Relaxed structures from a DFT study of these cases:
- a 2-atom Ru cluster on bare RuO2(110)
- a single Ru adatom on bare RuO2(110)
- a 3-atom Ru cluster on bare RuO2(110)
- a 4-atom Ru cluster on bare RuO2(110)
- a 5-atom Ru cluster on bare RuO2(110)
- a 6-atom Ru cluster on bare RuO2(110)

They can include metastable forms and reference structures, such as a clean host or a free molecule. Learned potentials proposed many of the starting structures, and made any amorphous part.

A slab (O72Ru38, net moment 5.1 μB), relaxed in PBEsol with the first 36 atoms held:
110
Lattice="11.253 0 0 -4.1649 10.4539 0 0 0 27.3" pbc="T T F"
O 0 0 2
O 8.684 1.742 2
O 6.114 3.484 2
O 3.544 5.227 2
O 0.975 6.969 2
O -1.595 8.711 2
O 2.367 0.725 3.229
Ru 4.342 0.871 3.229
Ru 9.968 0.871 3.229
O 6.316 1.017 3.229
O -0.202 2.467 3.229
Ru 1.772 2.613 3.229
Ru 7.399 2.613 3.229
O 3.747 2.759 3.229
O 8.481 4.21 3.229
Ru -0.797 4.356 3.229
Ru 4.829 4.356 3.229
O 1.177 4.502 3.229
O 5.912 5.952 3.229
Ru 2.259 6.098 3.229
Ru 7.886 6.098 3.229
O -1.393 6.244 3.229
O 3.342 7.694 3.229
Ru -0.31 7.84 3.229
Ru 5.316 7.84 3.229
O 7.291 7.986 3.229
O 0.772 9.437 3.229
Ru -2.88 9.582 3.229
Ru 2.747 9.582 3.229
O 4.721 9.728 3.229
O 0 0 4.457
O 8.684 1.742 4.457
O 6.114 3.484 4.457
O 3.544 5.227 4.457
O 0.975 6.969 4.457
O -1.595 8.711 4.457
O 4.329 0.852 5.122
O 1.761 2.591 5.117
O -0.812 4.332 5.112
O 7.868 6.072 5.111
O 5.299 7.817 5.112
O 2.73 9.564 5.117
Ru 3.052 1.725 6.34
Ru 0.482 3.468 6.325
O 1.564 5.071 6.348
Ru 9.158 5.205 6.321
O -1.005 6.807 6.325
Ru 6.586 6.949 6.322
O 7.671 8.555 6.325
Ru -1.611 8.688 6.335
Ru 4.019 8.7 6.325
O 5.107 10.299 6.348
Ru 1.448 10.443 6.34
O 1.963 0.118 6.386
O 6.709 1.589 6.373
Ru 8.677 1.72 6.408
O -0.607 1.861 6.395
O 4.133 3.336 6.374
Ru 6.102 3.467 6.405
O 8.073 3.598 6.404
Ru 3.526 5.213 6.408
O 5.494 5.346 6.404
Ru 0.958 6.949 6.39
O 2.928 7.093 6.396
O 0.358 8.836 6.386
Ru 7.076 10.431 6.39
O -0.797 4.359 7.543
O 7.883 6.093 7.544
O 5.319 7.842 7.543
O 4.373 0.916 7.577
O 1.774 2.63 7.551
O 2.762 9.591 7.551
O -1.697 8.561 8.221
O 6.083 3.439 8.33
O 0.963 6.872 8.308
O 7.003 10.407 8.308
O 8.656 1.676 8.357
O 3.493 5.177 8.357
O 2.314 0.713 9.364
Ru 1.756 2.634 9.442
Ru -0.819 4.333 9.416
Ru 7.832 6.019 9.413
Ru -0.439 7.761 9.449
Ru 5.303 7.812 9.417
Ru -2.906 9.433 9.448
O 0.781 9.383 9.364
Ru 2.772 9.576 9.442
Ru 4.326 0.848 9.518
O -0.193 2.492 9.519
O 8.479 4.18 9.531
O 5.885 5.939 9.531
O 3.361 7.712 9.519
Ru 9.999 0.877 9.615
O 6.281 0.96 9.636
Ru 7.373 2.58 9.636
O 3.707 2.705 9.636
Ru 4.808 4.32 9.636
Ru 2.254 6.129 9.615
O -1.474 6.188 9.624
O 7.269 7.89 9.624
O 1.131 4.501 9.651
O 4.738 9.686 9.65
O 8.712 1.757 10.682
O 6.111 3.48 10.74
O 3.548 5.258 10.682
O 0.335 0.115 10.814
O 0.958 7.323 10.814
Ru 2.311 0.224 11.237
Ru 0.327 9.199 11.237
O -0.429 10.431 12.434

A slab (O72Ru38, net moment 7.4 μB), relaxed in r2SCAN+rVV10 with the first 36 atoms held:
110
Lattice="11.253 0 0 -4.1649 10.4539 0 0 0 27.3" pbc="T T F"
O 0 0 2
O 8.684 1.742 2
O 6.114 3.484 2
O 3.544 5.227 2
O 0.975 6.969 2
O -1.595 8.711 2
O 2.367 0.725 3.229
Ru 4.342 0.871 3.229
Ru 9.968 0.871 3.229
O 6.316 1.017 3.229
O -0.202 2.467 3.229
Ru 1.772 2.613 3.229
Ru 7.399 2.613 3.229
O 3.747 2.759 3.229
O 8.481 4.21 3.229
Ru -0.797 4.356 3.229
Ru 4.829 4.356 3.229
O 1.177 4.502 3.229
O 5.912 5.952 3.229
Ru 2.259 6.098 3.229
Ru 7.886 6.098 3.229
O -1.393 6.244 3.229
O 3.342 7.694 3.229
Ru -0.31 7.84 3.229
Ru 5.316 7.84 3.229
O 7.291 7.986 3.229
O 0.772 9.437 3.229
Ru -2.88 9.582 3.229
Ru 2.747 9.582 3.229
O 4.721 9.728 3.229
O 0 0 4.457
O 8.684 1.742 4.457
O 6.114 3.484 4.457
O 3.544 5.227 4.457
O 0.975 6.969 4.457
O -1.595 8.711 4.457
O 4.335 0.878 5.098
O 1.771 2.616 5.105
O -0.797 4.352 5.105
O 7.893 6.092 5.099
O 5.316 7.837 5.102
O 2.749 9.586 5.101
Ru 5.626 0.004 6.321
Ru 3.055 1.744 6.331
Ru 0.487 3.484 6.339
Ru -2.081 5.224 6.331
Ru 6.602 6.965 6.323
Ru 4.032 8.711 6.325
O 1.981 0.144 6.367
O 6.708 1.597 6.389
Ru 8.682 1.745 6.417
O -0.594 1.887 6.388
O 4.142 3.334 6.386
Ru 6.114 3.484 6.434
O 8.085 3.635 6.387
O 1.568 5.081 6.389
Ru 3.546 5.224 6.417
O 5.519 5.371 6.39
O -1.006 6.823 6.365
Ru 0.969 6.971 6.406
O 2.947 7.113 6.386
O 7.686 8.563 6.373
Ru -1.595 8.711 6.413
O 0.378 8.859 6.372
O 5.117 10.31 6.387
Ru -4.159 10.451 6.406
O 5.349 7.851 7.548
O 2.713 9.569 7.545
O 4.333 0.872 7.573
O 1.768 2.612 7.587
O -0.795 4.355 7.588
O 7.895 6.097 7.575
O 0.062 0.012 8.331
O 8.685 1.779 8.34
O 3.541 5.188 8.339
O 0.91 6.957 8.328
O -1.595 8.707 8.346
O 6.113 3.483 8.391
O 3.329 7.695 9.343
O 4.732 9.726 9.342
Ru 4.314 0.9 9.429
Ru 1.778 2.612 9.446
Ru -0.808 4.356 9.446
Ru 7.909 6.067 9.432
Ru 5.38 7.809 9.46
Ru 2.678 9.611 9.456
Ru 10.031 0.917 9.555
O 6.262 1.013 9.613
Ru 2.193 6.047 9.554
O 5.96 5.953 9.616
O 0.757 9.48 9.646
O 2.37 0.753 9.665
O -0.186 2.497 9.656
Ru 7.386 2.576 9.68
O 3.72 2.779 9.67
O 8.504 4.189 9.676
Ru 4.838 4.388 9.675
O 1.155 4.47 9.658
O -1.398 6.216 9.666
Ru -0.323 7.857 9.688
O 7.304 7.941 9.654
Ru -2.867 9.565 9.688
O 6.113 3.478 10.775
O 0.986 7.02 10.784
O -1.592 8.714 10.829
O 7.082 10.406 10.78
O 8.588 1.439 10.865
O 3.629 5.525 10.862
Ru 3.551 7.612 11.243
Ru 4.484 9.809 11.24

A slab (O72Ru38, net moment 4.8 μB), relaxed in RPBE with the first 36 atoms held:
110
Lattice="11.253 0 0 -4.1649 10.4539 0 0 0 27.3" pbc="T T F"
O 0 0 2
O 8.684 1.742 2
O 6.114 3.484 2
O 3.544 5.227 2
O 0.975 6.969 2
O -1.595 8.711 2
O 2.367 0.725 3.229
Ru 4.342 0.871 3.229
Ru 9.968 0.871 3.229
O 6.316 1.017 3.229
O -0.202 2.467 3.229
Ru 1.772 2.613 3.229
Ru 7.399 2.613 3.229
O 3.747 2.759 3.229
O 8.481 4.21 3.229
Ru -0.797 4.356 3.229
Ru 4.829 4.356 3.229
O 1.177 4.502 3.229
O 5.912 5.952 3.229
Ru 2.259 6.098 3.229
Ru 7.886 6.098 3.229
O -1.393 6.244 3.229
O 3.342 7.694 3.229
Ru -0.31 7.84 3.229
Ru 5.316 7.84 3.229
O 7.291 7.986 3.229
O 0.772 9.437 3.229
Ru -2.88 9.582 3.229
Ru 2.747 9.582 3.229
O 4.721 9.728 3.229
O 0 0 4.457
O 8.684 1.742 4.457
O 6.114 3.484 4.457
O 3.544 5.227 4.457
O 0.975 6.969 4.457
O -1.595 8.711 4.457
O 4.334 0.875 5.148
O -0.795 4.351 5.15
O 7.906 6.088 5.139
O 5.312 7.839 5.136
O 2.738 9.595 5.145
O 1.774 2.613 5.15
Ru 5.621 0.004 6.401
O 1.977 0.141 6.428
Ru 3.058 1.743 6.393
O -0.598 1.881 6.445
O 4.146 3.339 6.444
Ru 0.489 3.482 6.407
O 1.578 5.082 6.449
Ru -2.075 5.222 6.392
O 5.522 5.367 6.436
O -0.997 6.832 6.449
Ru 6.606 6.965 6.368
O 2.944 7.111 6.439
O 7.69 8.567 6.43
Ru 4.024 8.716 6.375
O 5.116 10.316 6.438
O 6.711 1.605 6.46
Ru 8.681 1.744 6.475
Ru 6.111 3.486 6.502
O 8.081 3.626 6.454
Ru 3.552 5.224 6.461
Ru 0.975 6.965 6.477
Ru -1.596 8.715 6.487
O 0.376 8.849 6.457
Ru -4.16 10.449 6.453
O 7.895 6.096 7.643
O 5.336 7.848 7.607
O 4.334 0.876 7.676
O 1.767 2.61 7.678
O -0.786 4.348 7.678
O 2.734 9.599 7.65
O 0.044 -0.001 8.411
O 8.672 1.78 8.45
O 3.559 5.202 8.42
O 0.931 6.949 8.44
O 6.09 3.488 8.502
O -1.596 8.748 8.47
Ru 7.928 6.069 9.542
O 3.336 7.686 9.519
Ru 5.397 7.812 9.536
O 4.724 9.719 9.526
Ru 4.3 0.917 9.588
Ru 1.802 2.607 9.573
Ru -0.784 4.36 9.586
Ru 2.703 9.609 9.606
Ru 10.048 0.937 9.678
Ru 2.257 6.032 9.73
O 5.985 5.964 9.722
O -1.38 6.223 9.741
O 7.294 7.943 9.725
O 6.255 1.003 9.763
O -0.162 2.508 9.761
Ru 7.373 2.594 9.804
O 8.52 4.196 9.779
Ru 4.809 4.44 9.845
O 1.179 4.459 9.765
Ru -0.301 7.863 9.777
O 0.77 9.498 9.782
Ru -2.926 9.587 9.827
O 2.348 0.748 9.869
O 3.722 2.807 9.858
O 6.104 3.517 10.894
O 1.029 7.003 10.881
O -1.632 8.682 10.888
O 8.653 1.529 11.035
O 6.953 10.345 11.088
O 3.665 5.593 11.17
Ru 3.767 7.76 11.421
Ru 4.825 9.905 11.452

A slab (O72Ru38, net moment 4.9 μB), relaxed in r2SCAN+rVV10 with the first 36 atoms held:
110
Lattice="11.253 0 0 -4.1649 10.4539 0 0 0 27.3" pbc="T T F"
O 0 0 2
O 8.684 1.742 2
O 6.114 3.484 2
O 3.544 5.227 2
O 0.975 6.969 2
O -1.595 8.711 2
O 2.367 0.725 3.229
Ru 4.342 0.871 3.229
Ru 9.968 0.871 3.229
O 6.316 1.017 3.229
O -0.202 2.467 3.229
Ru 1.772 2.613 3.229
Ru 7.399 2.613 3.229
O 3.747 2.759 3.229
O 8.481 4.21 3.229
Ru -0.797 4.356 3.229
Ru 4.829 4.356 3.229
O 1.177 4.502 3.229
O 5.912 5.952 3.229
Ru 2.259 6.098 3.229
Ru 7.886 6.098 3.229
O -1.393 6.244 3.229
O 3.342 7.694 3.229
Ru -0.31 7.84 3.229
Ru 5.316 7.84 3.229
O 7.291 7.986 3.229
O 0.772 9.437 3.229
Ru -2.88 9.582 3.229
Ru 2.747 9.582 3.229
O 4.721 9.728 3.229
O 0 0 4.457
O 8.684 1.742 4.457
O 6.114 3.484 4.457
O 3.544 5.227 4.457
O 0.975 6.969 4.457
O -1.595 8.711 4.457
O 4.342 0.873 5.101
O 1.772 2.614 5.101
O -0.797 4.354 5.101
O 7.884 6.097 5.101
O 5.316 7.84 5.102
O 2.749 9.583 5.101
Ru 5.628 0.001 6.325
Ru 3.056 1.743 6.327
Ru 0.488 3.484 6.327
Ru -2.083 5.226 6.325
Ru 6.6 6.97 6.327
Ru 4.032 8.711 6.327
Ru -0.001 0.001 6.422
O 1.975 0.145 6.385
O 6.71 1.597 6.381
Ru 8.684 1.742 6.412
O -0.594 1.887 6.384
O 4.139 3.34 6.384
Ru 6.114 3.484 6.412
O 8.088 3.63 6.381
O 1.57 5.082 6.386
Ru 3.546 5.226 6.422
O 5.517 5.372 6.384
O -1 6.822 6.372
Ru 0.973 6.97 6.416
O 2.948 7.115 6.385
O 7.685 8.566 6.385
Ru -1.593 8.711 6.416
O 0.38 8.859 6.372
O 5.116 10.308 6.385
O 4.34 0.87 7.562
O 1.772 2.613 7.567
O -0.796 4.356 7.562
O 7.886 6.099 7.562
O 5.316 7.84 7.567
O 2.747 9.581 7.562
O 8.694 1.737 8.342
O 6.105 3.492 8.341
O 0.962 6.979 8.342
O -1.581 8.703 8.342
O 3.534 5.235 8.367
O -4.153 10.447 8.367
Ru 4.343 0.875 9.414
Ru 1.771 2.613 9.421
Ru -0.797 4.353 9.414
Ru 7.884 6.097 9.414
Ru 5.317 7.84 9.421
Ru 2.751 9.585 9.414
O 6.31 1.008 9.539
Ru 7.399 2.614 9.544
O 2.389 0.744 9.622
Ru 10 0.849 9.627
O -0.192 2.474 9.607
O 3.735 2.753 9.602
O 8.489 4.221 9.552
Ru 4.797 4.377 9.627
O 1.155 4.484 9.622
O 5.914 5.963 9.607
O -1.41 6.218 9.623
O 3.351 7.722 9.622
O 7.282 7.959 9.622
O 0.791 9.464 9.626
O 4.72 9.716 9.603
Ru 2.234 6.116 9.682
Ru -0.31 7.841 9.68
Ru -2.854 9.566 9.682
O 3.496 5.258 10.769
O 0.956 6.983 10.818
O -1.576 8.699 10.818
O -4.117 10.421 10.77
O 8.677 1.738 10.918
O 6.112 3.476 10.918
Ru 7.393 2.604 12.018
Ru 7.386 2.598 14.181

A slab (O72Ru38, net moment 5.1 μB), relaxed in RPBE with the first 36 atoms held:
110
Lattice="11.253 0 0 -4.1649 10.4539 0 0 0 27.3" pbc="T T F"
O 0 0 2
O 8.684 1.742 2
O 6.114 3.484 2
O 3.544 5.227 2
O 0.975 6.969 2
O -1.595 8.711 2
O 2.367 0.725 3.229
Ru 4.342 0.871 3.229
Ru 9.968 0.871 3.229
O 6.316 1.017 3.229
O -0.202 2.467 3.229
Ru 1.772 2.613 3.229
Ru 7.399 2.613 3.229
O 3.747 2.759 3.229
O 8.481 4.21 3.229
Ru -0.797 4.356 3.229
Ru 4.829 4.356 3.229
O 1.177 4.502 3.229
O 5.912 5.952 3.229
Ru 2.259 6.098 3.229
Ru 7.886 6.098 3.229
O -1.393 6.244 3.229
O 3.342 7.694 3.229
Ru -0.31 7.84 3.229
Ru 5.316 7.84 3.229
O 7.291 7.986 3.229
O 0.772 9.437 3.229
Ru -2.88 9.582 3.229
Ru 2.747 9.582 3.229
O 4.721 9.728 3.229
O 0 0 4.457
O 8.684 1.742 4.457
O 6.114 3.484 4.457
O 3.544 5.227 4.457
O 0.975 6.969 4.457
O -1.595 8.711 4.457
O 4.341 0.872 5.145
O 1.772 2.614 5.145
O -0.797 4.355 5.145
O 7.885 6.098 5.146
O 5.317 7.84 5.145
O 2.748 9.582 5.145
Ru 5.627 0 6.388
O 1.969 0.14 6.448
O 6.713 1.601 6.441
Ru 3.055 1.742 6.39
O -0.6 1.883 6.445
O 4.145 3.344 6.445
Ru 0.489 3.486 6.39
O 8.085 3.626 6.441
O 1.576 5.087 6.45
Ru -2.082 5.227 6.388
O 5.516 5.366 6.444
O -0.996 6.829 6.44
Ru 6.602 6.971 6.39
O 2.946 7.107 6.448
O 7.687 8.574 6.449
Ru 4.032 8.71 6.39
O 0.376 8.852 6.438
O 5.117 10.315 6.445
Ru 11.251 0.002 6.479
Ru 8.683 1.743 6.471
Ru 6.115 3.484 6.47
Ru 3.547 5.225 6.479
Ru 0.974 6.97 6.477
Ru -1.594 8.711 6.476
O 4.341 0.87 7.649
O 2.746 9.581 7.649
O 1.773 2.614 7.653
O -0.797 4.357 7.65
O 7.887 6.099 7.65
O 5.317 7.841 7.653
O 8.695 1.735 8.443
O 6.103 3.492 8.442
O 0.971 6.974 8.442
O -1.589 8.709 8.442
O 0.003 0.001 8.467
O 3.544 5.229 8.467
Ru 4.345 0.874 9.543
Ru 1.774 2.614 9.549
Ru -0.798 4.357 9.545
Ru 7.887 6.098 9.545
Ru 5.317 7.842 9.549
Ru 2.748 9.586 9.543
O 2.39 0.749 9.733
O 6.306 1.002 9.672
O -0.19 2.486 9.722
Ru 7.4 2.616 9.712
O 3.737 2.744 9.722
O 8.493 4.228 9.692
O 1.157 4.48 9.73
O 5.924 5.97 9.722
O -1.409 6.219 9.735
O 3.356 7.724 9.733
O 7.278 7.959 9.73
O 0.792 9.465 9.734
O 4.71 9.714 9.722
Ru 9.99 0.858 9.773
Ru 4.809 4.371 9.773
Ru 2.241 6.112 9.8
Ru -0.309 7.842 9.815
Ru -2.859 9.571 9.8
O 3.525 5.24 10.892
O 0.964 6.977 10.95
O -1.583 8.705 10.95
O -4.145 10.44 10.891
O 8.674 1.764 11.082
O 6.138 3.483 11.082
Ru 7.355 2.548 12.282
Ru 7.167 2.273 14.34

A slab (O72Ru39, net moment 2.4 μB), relaxed in PBEsol with the first 36 atoms held:
111
Lattice="11.253 0 0 -4.1649 10.4539 0 0 0 27.3" pbc="T T F"
O 0 0 2
O 8.684 1.742 2
O 6.114 3.484 2
O 3.544 5.227 2
O 0.975 6.969 2
O -1.595 8.711 2
O 2.367 0.725 3.229
Ru 4.342 0.871 3.229
Ru 9.968 0.871 3.229
O 6.316 1.017 3.229
O -0.202 2.467 3.229
Ru 1.772 2.613 3.229
Ru 7.399 2.613 3.229
O 3.747 2.759 3.229
O 8.481 4.21 3.229
Ru -0.797 4.356 3.229
Ru 4.829 4.356 3.229
O 1.177 4.502 3.229
O 5.912 5.952 3.229
Ru 2.259 6.098 3.229
Ru 7.886 6.098 3.229
O -1.393 6.244 3.229
O 3.342 7.694 3.229
Ru -0.31 7.84 3.229
Ru 5.316 7.84 3.229
O 7.291 7.986 3.229
O 0.772 9.437 3.229
Ru -2.88 9.582 3.229
Ru 2.747 9.582 3.229
O 4.721 9.728 3.229
O 0 0 4.457
O 8.684 1.742 4.457
O 6.114 3.484 4.457
O 3.544 5.227 4.457
O 0.975 6.969 4.457
O -1.595 8.711 4.457
O 4.323 0.872 5.1
O 1.761 2.617 5.107
O -0.797 4.351 5.109
O 7.895 6.089 5.104
O 5.315 7.826 5.109
O 2.741 9.567 5.105
Ru 3.043 1.747 6.303
Ru 0.48 3.48 6.325
Ru -2.079 5.221 6.312
Ru 6.601 6.957 6.31
Ru 4.027 8.704 6.308
Ru 1.453 10.439 6.298
O 1.961 0.132 6.372
O 6.707 1.592 6.359
Ru 8.672 1.734 6.39
O -0.612 1.877 6.376
O 4.147 3.341 6.38
Ru 6.117 3.469 6.41
O 8.081 3.616 6.374
O 1.575 5.081 6.377
Ru 3.544 5.219 6.412
O 5.512 5.354 6.398
O -0.993 6.825 6.369
Ru 0.976 6.958 6.395
O 2.945 7.1 6.389
O 7.681 8.572 6.366
Ru -1.602 8.704 6.396
O 0.37 8.838 6.381
O 5.111 10.31 6.362
Ru 7.078 10.452 6.394
O 4.329 0.875 7.49
O 1.757 2.616 7.548
O -0.797 4.354 7.547
O 7.902 6.095 7.53
O 5.347 7.854 7.515
O 2.737 9.603 7.526
O 0.002 0.006 8.322
O 8.657 1.71 8.313
O 0.944 6.933 8.345
O -1.643 8.686 8.322
O 6.143 3.445 8.361
O 3.535 5.175 8.356
Ru 4.281 0.889 9.341
O 3.331 7.713 9.334
Ru 1.742 2.612 9.425
Ru -0.823 4.35 9.41
Ru 7.926 6.023 9.399
Ru 5.406 7.801 9.431
O 2.344 0.751 9.532
O 5.991 5.906 9.51
O 0.688 9.478 9.458
Ru 2.642 9.581 9.467
Ru 9.971 0.908 9.577
O 6.212 0.991 9.554
O -0.211 2.503 9.573
O 3.696 2.745 9.578
O 8.507 4.145 9.63
Ru 4.86 4.316 9.624
O 1.131 4.471 9.616
Ru 2.206 6.045 9.554
O -1.387 6.217 9.63
Ru -0.355 7.857 9.601
O 7.298 7.908 9.61
Ru -2.897 9.573 9.605
O 4.716 9.698 9.577
Ru 7.395 2.521 9.654
O 11.234 0.001 10.669
O 6.118 3.424 10.7
O -1.606 8.747 10.717
O 1.084 7.217 10.837
O 8.527 1.398 10.972
O 3.557 5.144 10.962
Ru 3.882 7.026 11.085
Ru 4.049 9.953 11.432
Ru 2.232 8.56 11.741

A slab (O72Ru39, net moment 2.7 μB), relaxed in PBEsol with the first 36 atoms held:
111
Lattice="11.253 0 0 -4.1649 10.4539 0 0 0 27.3" pbc="T T F"
O 0 0 2
O 8.684 1.742 2
O 6.114 3.484 2
O 3.544 5.227 2
O 0.975 6.969 2
O -1.595 8.711 2
O 2.367 0.725 3.229
Ru 4.342 0.871 3.229
Ru 9.968 0.871 3.229
O 6.316 1.017 3.229
O -0.202 2.467 3.229
Ru 1.772 2.613 3.229
Ru 7.399 2.613 3.229
O 3.747 2.759 3.229
O 8.481 4.21 3.229
Ru -0.797 4.356 3.229
Ru 4.829 4.356 3.229
O 1.177 4.502 3.229
O 5.912 5.952 3.229
Ru 2.259 6.098 3.229
Ru 7.886 6.098 3.229
O -1.393 6.244 3.229
O 3.342 7.694 3.229
Ru -0.31 7.84 3.229
Ru 5.316 7.84 3.229
O 7.291 7.986 3.229
O 0.772 9.437 3.229
Ru -2.88 9.582 3.229
Ru 2.747 9.582 3.229
O 4.721 9.728 3.229
O 0 0 4.457
O 8.684 1.742 4.457
O 6.114 3.484 4.457
O 3.544 5.227 4.457
O 0.975 6.969 4.457
O -1.595 8.711 4.457
O 4.342 0.874 5.111
O 1.784 2.61 5.108
O -0.774 4.351 5.097
O 7.887 6.11 5.101
O 5.313 7.852 5.114
O 2.739 9.587 5.109
Ru 5.624 0.004 6.317
Ru 3.065 1.747 6.326
Ru 0.501 3.478 6.306
O 8.089 3.631 6.348
Ru -2.072 5.232 6.286
Ru 6.603 6.981 6.309
Ru 4.031 8.717 6.323
Ru -0.002 0.008 6.411
O 1.968 0.148 6.376
O 6.713 1.61 6.373
Ru 8.677 1.755 6.406
O -0.606 1.885 6.381
O 4.154 3.351 6.377
Ru 6.122 3.494 6.386
O 1.579 5.097 6.375
Ru 3.55 5.23 6.391
O 5.517 5.373 6.36
O -0.996 6.842 6.383
Ru 0.976 6.979 6.4
O 2.947 7.109 6.37
O 7.688 8.584 6.372
Ru -1.601 8.725 6.398
O 0.37 8.856 6.372
O 5.117 10.324 6.398
O -0.787 4.356 7.491
O 7.896 6.04 7.498
O 5.283 7.826 7.536
O 2.737 9.587 7.54
O 4.342 0.873 7.551
O 1.786 2.613 7.551
O 6.13 3.514 8.305
O 3.531 5.23 8.316
O 1.028 7.017 8.329
O -1.56 8.76 8.345
O -0.01 0.072 8.355
O 8.643 1.801 8.351
O 7.339 7.979 9.005
Ru -0.747 4.375 9.346
Ru 4.345 0.872 9.413
Ru 1.797 2.616 9.425
Ru 7.963 6.157 9.431
Ru 2.738 9.65 9.409
O 1.199 4.494 9.533
O 5.912 5.997 9.506
O -1.333 6.232 9.466
Ru 5.346 7.924 9.51
O 4.676 9.799 9.547
O 2.38 0.731 9.631
Ru 9.94 0.962 9.605
O 6.281 1.069 9.624
O -0.157 2.524 9.556
O 3.745 2.724 9.585
Ru 7.391 2.716 9.647
Ru 4.804 4.316 9.557
O 8.565 4.271 9.561
Ru 2.297 6.138 9.607
Ru -0.281 7.847 9.598
O 0.787 9.473 9.614
Ru -2.904 9.582 9.568
O 3.404 7.787 9.651
O 8.685 1.845 10.687
O 3.568 5.243 10.68
O 0.989 6.96 10.688
O -1.739 8.45 10.839
O -0.013 0.14 10.914
O 6.267 3.801 10.958
Ru 6.441 5.721 11.347
Ru 6.616 8.799 11.288
Ru 8.203 7.236 11.687

A slab (O72Ru39, net moment 4.7 μB), relaxed in PBEsol with the first 36 atoms held:
111
Lattice="11.253 0 0 -4.1649 10.4539 0 0 0 27.3" pbc="T T F"
O 0 0 2
O 8.684 1.742 2
O 6.114 3.484 2
O 3.544 5.227 2
O 0.975 6.969 2
O -1.595 8.711 2
O 2.367 0.725 3.229
Ru 4.342 0.871 3.229
Ru 9.968 0.871 3.229
O 6.316 1.017 3.229
O -0.202 2.467 3.229
Ru 1.772 2.613 3.229
Ru 7.399 2.613 3.229
O 3.747 2.759 3.229
O 8.481 4.21 3.229
Ru -0.797 4.356 3.229
Ru 4.829 4.356 3.229
O 1.177 4.502 3.229
O 5.912 5.952 3.229
Ru 2.259 6.098 3.229
Ru 7.886 6.098 3.229
O -1.393 6.244 3.229
O 3.342 7.694 3.229
Ru -0.31 7.84 3.229
Ru 5.316 7.84 3.229
O 7.291 7.986 3.229
O 0.772 9.437 3.229
Ru -2.88 9.582 3.229
Ru 2.747 9.582 3.229
O 4.721 9.728 3.229
O 0 0 4.457
O 8.684 1.742 4.457
O 6.114 3.484 4.457
O 3.544 5.227 4.457
O 0.975 6.969 4.457
O -1.595 8.711 4.457
O 4.334 0.87 5.113
O 1.775 2.606 5.113
O -0.783 4.343 5.105
O 7.89 6.097 5.107
O 5.314 7.844 5.107
O 2.73 9.591 5.106
Ru 5.616 0.001 6.319
Ru 3.056 1.741 6.334
Ru 0.493 3.474 6.319
Ru -2.074 5.224 6.306
Ru 6.602 6.97 6.305
Ru 4.027 8.718 6.306
Ru 11.252 -0.001 6.399
O 1.968 0.135 6.379
O 6.715 1.598 6.363
Ru 8.68 1.743 6.409
O -0.606 1.878 6.379
O 4.144 3.346 6.37
Ru 6.117 3.481 6.382
O 8.082 3.624 6.367
O 1.57 5.087 6.363
Ru 3.54 5.228 6.382
O 5.513 5.364 6.372
O -0.992 6.829 6.377
Ru 0.977 6.966 6.409
O 2.946 7.106 6.367
O 7.688 8.572 6.369
Ru -1.595 8.71 6.398
O 0.374 8.844 6.38
O 5.116 10.317 6.378
O -0.794 4.344 7.527
O 7.908 6.066 7.51
O 5.279 7.849 7.51
O 2.734 9.581 7.528
O 4.332 0.873 7.562
O 1.778 2.605 7.562
O -0.012 0.043 8.328
O 6.119 3.429 8.299
O 3.49 5.211 8.299
O -1.551 8.716 8.327
O 8.661 1.767 8.356
O 1.006 6.959 8.356
O 5.901 5.937 9.223
O 7.3 8 9.182
Ru 4.327 0.844 9.435
Ru 1.753 2.589 9.435
Ru -0.771 4.333 9.395
Ru 2.717 9.598 9.395
Ru 4.761 4.255 9.498
Ru 7.91 6.125 9.467
Ru 5.333 7.873 9.468
Ru -2.893 9.561 9.535
O 2.357 0.71 9.612
Ru 9.936 0.866 9.611
O 6.277 1.022 9.622
O -0.192 2.464 9.597
O 3.707 2.7 9.605
Ru 7.393 2.672 9.636
O 8.524 4.254 9.584
O 1.196 4.466 9.622
Ru 2.316 6.115 9.636
O -1.378 6.19 9.557
Ru -0.304 7.808 9.611
O 3.368 7.75 9.586
O 0.766 9.445 9.598
O 4.666 9.722 9.558
O 8.669 1.761 10.685
O 0.996 6.962 10.684
O 6.171 3.768 10.802
O 3.784 5.384 10.8
O -1.778 8.428 10.859
O 6.893 10.181 10.857
Ru 5.908 5.942 11.111
Ru 8.138 7.268 11.696
Ru 6.322 8.507 11.694
